Relaxed structures from a DFT study of the aqueous equilibrium [Zn(H2O)6]²⁺ + C4H4NO2⁻ ⇌ [Zn(C4H4NO2)(H2O)5]⁺ + H2O; ligand, in any protonation state: succinimidate

They can include metastable forms and fragments. Learned potentials proposed many of the starting structures.

A dissolved species (4 C, 14 H, 1 N, 7 O and 1 Zn atoms, charge +1, singlet), relaxed in B3LYP-D4 in a continuum of water:
27
pbc="F F F"
Zn 0.457 0.903 -0.619
O -2.553 -0.305 0.206
C -1.625 -0.957 0.71
C -1.827 -2.171 1.595
C -0.404 -2.582 1.966
C 0.458 -1.57 1.237
O 1.698 -1.563 1.272
N -0.299 -0.67 0.538
H -2.378 -2.937 1.028
H -2.451 -1.887 2.456
H -0.191 -2.52 3.044
H -0.129 -3.594 1.633
O 0.391 -0.342 -2.413
O 0.614 2.255 1.084
O -1.458 1.751 -1.013
O 1.234 2.434 -1.951
O 2.499 0.403 -0.281
H 2.104 2.773 -1.685
H -2.045 1.038 -0.63
H 0.358 0.153 -3.247
H 1.518 2.567 1.249
H 2.94 0.073 -1.08
H 0.664 3.218 -2.011
H 0.08 3.061 0.991
H -0.374 -0.939 -2.439
H -1.669 1.795 -1.959
H 2.387 -0.389 0.318

A dissolved species (4 C, 12 H, 1 N, 6 O and 1 Zn atoms, charge +1, singlet), relaxed in B3LYP-D4 in a continuum of water:
24
pbc="F F F"
Zn -0.358 1.148 0.547
O -1.332 -0.675 -2.034
C -0.388 -1.178 -1.41
C 0.265 -2.495 -1.772
C 1.343 -2.67 -0.705
C 1.206 -1.427 0.15
O 1.917 -1.178 1.132
N 0.196 -0.615 -0.303
H -0.501 -3.286 -1.767
H 0.66 -2.425 -2.797
H 2.367 -2.715 -1.107
H 1.199 -3.556 -0.068
O 0.51 2.906 -0.155
O -2.002 1.511 -0.746
O -1.768 1.07 2.074
O 1.174 1.181 2.014
H -0.08 3.595 -0.502
H 1.098 3.348 0.48
H -1.891 0.756 -1.39
H -1.949 2.327 -1.268
H -2.616 1.499 1.871
H -1.504 1.394 2.951
H 1.581 0.281 1.868
H 0.873 1.204 2.936

A dissolved species (4 C, 14 H, 1 N, 7 O and 1 Zn atoms, charge +1, singlet), relaxed in B3LYP-D4 in a continuum of water:
27
pbc="F F F"
Zn -0.696 -0.949 -0.145
O 2.518 -0.116 -0.56
C 1.824 0.841 -0.183
C 2.369 2.233 0.07
C 1.137 3.024 0.503
C 0.021 2 0.449
O -1.161 2.248 0.73
N 0.479 0.773 0.054
H 3.155 2.175 0.838
H 2.838 2.607 -0.853
H 0.886 3.862 -0.166
H 1.203 3.428 1.525
O -1.886 -2.768 -0.196
O -1.194 -0.527 -2.226
O -2.513 0.017 0.396
O 0.9 -2.165 -0.856
O -0.316 -1.483 1.942
H -2.148 -0.456 -2.388
H 1.659 -1.52 -0.777
H -2.82 -2.617 -0.416
H 0.586 -1.275 2.233
H -2.878 -0.32 1.23
H -0.882 -1.206 -2.846
H -0.444 -2.421 2.154
H -2.172 0.935 0.595
H -1.575 -3.418 -0.847
H 1.109 -2.902 -0.26

A dissolved species (4 C, 14 H, 1 N, 7 O and 1 Zn atoms, charge +1, singlet), relaxed in B3LYP-D4 in a continuum of water:
27
pbc="F F F"
Zn 1.002 0.244 0.59
O -0.823 1.481 -1.931
C -1.348 0.486 -1.406
C -2.668 -0.109 -1.855
C -2.862 -1.295 -0.914
C -1.638 -1.243 -0.022
O -1.416 -2.047 0.897
N -0.811 -0.206 -0.356
H -3.452 0.659 -1.772
H -2.592 -0.389 -2.917
H -2.89 -2.27 -1.424
H -3.765 -1.226 -0.288
O 2.065 -1.117 -0.751
O 0.851 -1.329 2.015
O 2.927 0.629 1.527
O 0.093 1.617 2.019
O 1.404 1.951 -0.623
H 3.019 -0.951 -0.823
H 0.341 1.447 2.942
H 2.194 1.846 -1.176
H 0.738 -1.018 2.927
H 3.527 -0.135 1.533
H 3.431 1.345 1.108
H 1.734 -1.096 -1.664
H -0.023 -1.731 1.748
H 0.339 2.543 1.859
H 0.622 1.914 -1.244

A dissolved species with 12 outer waters (4 C, 38 H, 1 N, 19 O and 1 Zn atoms, charge +1, singlet), relaxed in B3LYP-D4 in a continuum of water:
63
pbc="F F F"
Zn -0.098 -0.027 -0.957
O -2.976 -1.327 0.323
C -1.954 -1.899 0.744
C -1.973 -2.975 1.81
C -0.498 -3.324 1.985
C 0.194 -2.404 1.004
O 1.429 -2.361 0.846
N -0.688 -1.627 0.313
H -2.594 -3.814 1.461
H -2.446 -2.568 2.716
H -0.11 -3.13 2.996
H -0.251 -4.366 1.731
O -0.912 -0.896 -2.779
O 0.778 0.978 0.771
O -1.949 0.983 -0.581
O 0.568 1.666 -2.144
O 1.819 -0.949 -1.364
H 1.559 1.695 -2.12
H -2.565 0.248 -0.353
H -0.994 -0.207 -3.479
H 1.708 1.302 0.74
H 1.725 -1.585 -2.118
H 0.249 2.538 -1.801
H 0.226 1.779 0.953
H -1.822 -1.28 -2.668
H -2.32 1.494 -1.349
H 1.896 -1.511 -0.55
O -2.658 2.651 -2.588
H -2.013 3.291 -2.219
H -2.191 2.263 -3.358
O 2.904 -3.218 2.989
H 2.424 -2.971 2.161
H 3.843 -3.101 2.783
O -0.088 -0.046 3.263
H 0.628 -0.483 3.781
H 0.313 0.199 2.402
O -1.111 2.898 1.203
H -1.279 2.769 2.169
H -1.651 2.227 0.73
O -3.366 -1.946 -2.375
H -4.07 -1.426 -2.79
H -3.412 -1.724 -1.421
O 1.845 -1.37 4.728
H 2.293 -2.022 4.133
H 2.554 -0.797 5.056
O 1.124 -2.613 -3.399
H 0.295 -2.08 -3.341
H 1.49 -2.424 -4.276
O 3.349 2.025 0.773
H 3.369 2.948 1.071
H 3.999 1.566 1.329
O -0.923 1.327 -4.371
H -0.579 1.452 -5.268
H -0.198 1.573 -3.748
O -1.402 2.25 3.854
H -0.879 1.411 3.76
H -0.885 2.809 4.454
O 3.266 1.33 -1.939
H 2.96 0.412 -1.765
H 3.433 1.679 -1.038
O -0.552 3.992 -1.249
H -0.698 3.855 -0.287
H -0.133 4.861 -1.342
